Relaxed structures from a DFT study of gaseous C2H; name: ethynyl radical

They can include metastable forms and fragments. An ion may have rearranged or come apart. Learned potentials proposed many of the starting structures.

The neutral form of the molecule with SMILES [C]#C (2 C and 1 H atoms, doublet), relaxed in ωB97X-D3(BJ):
3
pbc="F F F"
C 1.155 -0.007 0.014
C -0.044 0 0
H -1.111 0.007 -0.013

The cation of the molecule with SMILES [C]#C (2 C and 1 H atoms, charge +1, triplet), relaxed in ωB97X-D3(BJ):
3
pbc="F F F"
C 1.194 -0.015 0.049
C -0.054 0.001 -0.002
H -1.14 0.014 -0.046

The anion of the molecule with SMILES [C]#C (2 C and 1 H atoms, charge -1, singlet), relaxed in ωB97X-D3(BJ):
3
pbc="F F F"
C 1.18 0.013 0.067
C -0.055 -0.001 -0.003
H -1.125 -0.012 -0.064
